Relaxed point defects in Na2SrMnV2O8 (P21/c)

Each is one defect in a periodic cell, named by the atoms that it adds and removes. Nearby atoms may have rearranged, and its site needn't be the most stable one. Unless it was free, the lattice is the bulk crystal's, which may come from another functional.

One interstitial Ne atom (Mn8Na16NeO64Sr8V16, net moment 40 μB), relaxed in r2SCAN+U with the lattice free:
113
Lattice="0.0352 -5.5525 -9.6222 -0.0845 22.2318 19.2319 13.7625 11.0983 9.5975" pbc="T T T"
O 0.838 -2.883 -6.758
O 1.191 -1.033 -4.478
V 1.883 0.101 -3.377
O 1.028 0.035 -1.885
V 5.026 2.564 -1.773
Na 1.158 2.569 -1.731
Na 8.075 2.6 -1.442
O 3.4 2.741 -1.384
O 5.893 3.768 -0.884
O 12.109 4.486 -0.797
O 1.047 3.794 0.296
Sr 10.371 5.85 0.411
O 5.173 5.643 1.342
V 1.758 2.733 1.442
O 8.019 4.477 1.356
Na 5.778 3.309 1.684
O 3.229 3.424 1.917
O 0.981 8.216 2.912
Na 1.152 5.715 3.054
V 4.96 5.848 3.051
Na 8.021 5.759 3.346
O 8.552 8.383 3.439
O 5.714 7.32 3.479
O 3.368 5.912 3.588
O 12.015 9.394 4.011
O 5.94 10.15 4.074
Sr 3.403 8.637 4.426
Mn 13.734 8.322 4.786
Mn 6.914 8.352 4.824
O 1.161 10.068 5.137
Sr 10.327 7.927 5.196
O 7.916 6.543 5.652
O 1.665 7.269 5.664
O 7.893 12.09 5.712
O 8.182 9.349 6.14
O 10.384 11.018 6.133
O 5.25 8.32 6.157
V 1.832 11.245 6.197
Na 5.69 10.913 6.283
O 3.419 10.83 6.565
V 8.774 10.896 6.591
Na 12.604 10.944 6.57
O 0.949 11.239 7.678
V 4.963 13.641 7.785
O 10.286 13.559 7.809
Na 1.105 13.719 7.871
Na 8.038 13.724 8.154
V 11.866 13.994 8.191
O 8.526 11.094 8.294
O 5.598 12.13 8.29
O 3.35 13.748 8.264
O 5.833 14.867 8.615
O 12.001 15.595 8.84
Sr 3.359 10.757 9.199
O 12.57 12.82 9.241
Sr 3.404 16.171 9.255
Mn 6.849 11.113 9.6
Mn 6.866 16.637 9.601
Mn -0.024 16.695 9.652
O 1.148 14.935 9.986
Sr 10.291 17.092 9.967
O 1.62 12.148 10.391
O 7.822 12.885 10.506
O 8.249 15.63 10.845
O 10.355 13.849 10.913
Na 5.647 13.902 10.948
V 1.805 13.738 11.044
O 5.358 16.28 11.034
Na 12.529 14.091 11.317
O 3.405 14.124 11.365
V 8.753 14.071 11.352
O 12.744 16.579 11.532
O 10.296 17.053 12.64
V 5.035 16.764 12.665
Na 1.143 16.863 12.689
O 3.399 16.634 13.033
V 11.864 16.556 13.011
Na 8.075 16.74 12.981
O 5.583 18.373 12.979
O 8.47 19.399 13.067
O 12.032 20.484 13.626
O 12.569 17.687 14.099
Sr 3.35 19.907 14.078
Mn 6.812 19.365 14.387
Mn 13.736 19.429 14.426
Sr 10.288 19.074 14.807
O 1.631 18.383 15.139
O 5.158 19.356 15.701
O 8.021 20.477 15.7
O 10.313 22.05 15.715
Na 5.661 22.04 15.876
O 3.386 21.853 16.176
V 8.692 21.993 16.15
Na 12.547 22.019 16.155
O 12.717 19.545 16.337
O 10.259 24.664 17.466
O 8.45 22.227 17.843
V 11.846 25.121 17.808
O 5.545 23.238 17.903
O 12.527 23.97 18.893
Mn 13.677 22.217 19.204
O 1.702 23.344 20.044
Ne 4.394 23.978 20.023
O 7.873 23.977 20.093
O 10.284 25.223 20.524
V 8.668 25.205 20.997
Na 12.529 25.167 20.986
O 12.699 27.686 21.148
O 10.218 28.052 22.275
V 11.814 27.641 22.629
O 5.675 26.782 23.107
O 12.472 28.798 23.719
O 12.683 30.639 25.946
